Relaxed structures from a DFT study of the reaction RhCl(CO)2* + O* → RhCl(CO)* + CO2* on Rh(111) precovered with 6.0 O per nm²

They can include metastable forms and reference structures, such as a clean host or a free molecule. Learned potentials proposed many of the starting structures, and made any amorphous part.

A slab (O6Rh64), relaxed in rev-vdW-DF2 with the first 32 atoms held:
70
Lattice="10.7803 0 0 -5.3901 9.336 0 0 0 25" pbc="T T F"
Rh 0 1.556 6
Rh 2.695 1.556 6
Rh 5.39 1.556 6
Rh 8.085 1.556 6
Rh -1.347 3.89 6
Rh 1.347 3.89 6
Rh 4.043 3.89 6
Rh 6.738 3.89 6
Rh -2.695 6.224 6
Rh 0 6.224 6
Rh 2.695 6.224 6
Rh 5.39 6.224 6
Rh -4.043 8.558 6
Rh -1.348 8.558 6
Rh 1.348 8.558 6
Rh 4.043 8.558 6
Rh 1.347 0.778 8.2
Rh 4.043 0.778 8.2
Rh 6.738 0.778 8.2
Rh 9.433 0.778 8.2
Rh 0 3.112 8.2
Rh 2.695 3.112 8.2
Rh 5.39 3.112 8.2
Rh 8.085 3.112 8.2
Rh -1.347 5.446 8.2
Rh 1.347 5.446 8.2
Rh 4.043 5.446 8.2
Rh 6.738 5.446 8.2
Rh -2.695 7.78 8.2
Rh 0 7.78 8.2
Rh 2.695 7.78 8.2
Rh 5.39 7.78 8.2
Rh 4.043 2.333 10.335
Rh -0.01 4.661 10.334
Rh 2.691 0.001 10.383
Rh 5.384 0.018 10.403
Rh 1.339 2.319 10.38
Rh 6.74 2.336 10.366
Rh 9.423 2.33 10.359
Rh 2.704 4.66 10.352
Rh 5.383 4.668 10.393
Rh 8.071 4.677 10.382
Rh -1.366 7.004 10.357
Rh 1.348 7.005 10.35
Rh 4.055 7.009 10.408
Rh 6.732 7.004 10.351
Rh -5.38 9.328 10.372
Rh 2.707 9.335 10.38
Rh -1.3 3.939 12.512
Rh 1.299 3.9 12.509
Rh 0.039 6.19 12.519
Rh 2.666 6.202 12.528
Rh 1.311 8.481 12.52
Rh 8.042 1.545 12.624
Rh 0.01 1.606 12.603
Rh 2.643 1.564 12.565
Rh 3.972 3.915 12.594
Rh 6.772 3.86 12.621
Rh -1.308 8.534 12.555
Rh 5.359 1.515 12.693
Rh -2.65 6.217 12.7
Rh 5.351 6.167 12.692
Rh -4.021 8.594 12.71
Rh 3.991 8.585 12.669
O 3.885 2.386 13.834
O 9.463 0.881 13.866
O 6.727 2.326 13.895
O 6.75 5.373 13.883
O -2.554 7.839 13.882
O 5.331 7.76 13.855
